Relaxed surfaces of NpRuGa2 (P21/m)

Miller indices refer to the conventional cell with roughly a = 4.5 Å, b = 6.7 Å, c = 5.0 Å, beta = 107.8°. A slab's termination, or an adsorbate's site, needn't be the most stable one. Unless it was free, the lattice is the bulk crystal's, which may come from another functional.

A (120) slab (16 Ga, 8 Np and 8 Ru atoms, net moment 29.2 μB), relaxed in r2SCAN:
32
Lattice="5.0506 0 0 -2.3314 10.8354 0 0 0 24.342" pbc="T T F"
Ga 1.949 10.72 7.63
Ga 3.331 4.572 8.013
Ga 0.774 5.778 8.042
Np 0.753 2.558 8.051
Np -1.653 7.758 8.181
Ru 0.939 8.429 8.379
Ga -0.431 10.606 8.635
Ru 3.239 2.156 8.798
Ru -0.511 4.668 10.382
Ga 0.702 7.012 10.399
Np 2.039 9.907 10.708
Ga 2.008 1.082 10.922
Ga 4.515 2.16 11.006
Np 2.014 4.226 10.963
Ru -0.557 9.257 11.003
Ga 3.301 6.896 11.392
Ga -0.582 3.939 12.95
Ru 3.276 1.578 13.339
Ga -1.796 8.676 13.336
Np 0.705 6.61 13.379
Ga 0.711 9.753 13.42
Np 0.68 0.928 13.634
Ga 2.017 3.823 13.943
Ru 3.23 6.167 13.96
Ru -0.52 8.68 15.544
Ga 3.15 0.229 15.707
Ru 1.781 2.407 15.963
Np 4.372 3.077 16.161
Ga 1.945 5.058 16.3
Ga -0.612 6.263 16.329
Np 1.967 8.278 16.291
Ga 0.77 0.116 16.712

A (001) slab (12 Ga, 6 Np and 6 Ru atoms, net moment 19.7 μB), relaxed in r2SCAN:
24
Lattice="4.4323 0 0 0 6.7985 0 0 0 28.2611" pbc="T T F"
Np 1.522 5.099 7.738
Ga 3.685 0.386 8.242
Ga 3.685 3.014 8.242
Ru 1.443 1.7 9.014
Ru 0.074 5.099 9.878
Ga 2.303 3.787 10.44
Ga 2.303 6.411 10.44
Np 0.231 1.7 11.017
Np 0.112 5.099 12.484
Ga 2.323 0.335 13.079
Ga 2.323 3.065 13.079
Ru 0.085 1.7 13.395
Ru 2.797 5.099 14.866
Ga 0.56 3.734 15.182
Ga 0.56 6.464 15.182
Np 2.771 1.7 15.777
Np 2.652 5.099 17.244
Ga 0.58 0.388 17.821
Ga 0.58 3.011 17.821
Ru 2.809 1.7 18.383
Ru 1.44 5.099 19.247
Ga 3.631 3.785 20.019
Ga 3.631 6.413 20.019
Np 1.361 1.7 20.523

A (20-1) slab (20 Ga, 10 Np and 10 Ru atoms, net moment 34 μB), relaxed in r2SCAN:
40
Lattice="6.7985 0 0 0 9.7064 0 0 0 24.5722" pbc="T T F"
Ga 3.804 8.66 7.585
Ga 6.394 8.66 7.585
Ru 5.099 3.566 7.806
Np 1.7 4.397 7.84
Ga 0.329 1.696 7.856
Ga 3.07 1.696 7.856
Np 5.099 5.793 8.181
Ru 1.7 7.29 8.279
Np 1.7 9.114 9.725
Ru 5.099 7.639 9.771
Ga 3.706 3.48 9.983
Ga 6.491 3.48 9.983
Np 5.099 0.709 10.116
Ru 1.7 1.667 10.316
Ga 0.421 6.179 10.292
Ga 2.978 6.179 10.292
Ru 5.099 2.636 12.014
Ga 3.745 8.105 12.058
Ga 6.452 8.105 12.058
Np 1.7 3.817 12.21
Np 5.099 5.28 12.362
Ga 0.346 0.992 12.514
Ga 3.053 0.992 12.514
Ru 1.7 6.462 12.558
Ga 3.821 2.918 14.28
Ga 6.377 2.918 14.28
Ru 5.099 7.43 14.256
Np 1.7 8.388 14.456
Ga 0.307 5.617 14.589
Ga 3.092 5.617 14.589
Ru 1.7 1.458 14.801
Np 5.099 9.689 14.847
Ru 5.099 1.807 16.294
Np 1.7 3.305 16.391
Np 5.099 4.7 16.733
Ga 3.728 7.401 16.716
Ga 6.469 7.401 16.716
Ru 1.7 5.531 16.766
Ga 0.404 0.437 16.988
Ga 2.995 0.437 16.988

A (12-1) slab (20 Ga, 10 Np and 10 Ru atoms, net moment 35.2 μB), relaxed in r2SCAN:
40
Lattice="5.6054 0 0 1.0461 10.1986 0 0 0 26.888" pbc="T T F"
Ga 3.262 8.987 7.525
Np 0.643 1.417 8.124
Ga 5.605 4.552 8.117
Ru 4.744 7.041 8.058
Ga 3.431 2.724 8.499
Np 2.876 5.924 8.736
Ru 3.813 0.162 8.963
Ga 1.077 8.52 9.026
Ru 1.814 4.183 9.992
Ga 5.752 6.23 10.302
Np 3.868 8.851 10.64
Ga 2.322 1.612 10.714
Ga 5.504 0.159 10.986
Np 5.015 3.149 11.153
Ru 1.812 7.909 11.619
Ga 3.324 5.721 11.679
Ga 2.279 3.4 12.666
Ru 3.9 1.342 12.83
Ga 5.582 9.008 13.203
Np 0.642 5.948 13.25
Np 1.638 0.283 13.638
Ga 3.349 7.421 13.685
Ru 3.985 4.888 14.058
Ga 5.606 2.831 14.222
Ga 4.561 0.51 15.209
Ru 1.514 8.52 15.269
Np 2.87 3.082 15.735
Ga 2.381 6.072 15.902
Ga 5.563 4.618 16.174
Np 5.063 7.578 16.248
Ga 2.133 0.001 16.586
Ru 0.465 2.047 16.896
Ru 4.072 6.069 17.925
Ga 2.249 7.909 17.862
Np 5.009 0.306 18.152
Ga 4.454 3.506 18.389
Ga 2.28 1.678 18.771
Np 1.636 4.814 18.764
Ru 4.187 9.388 18.83
Ga 5.669 7.442 19.363
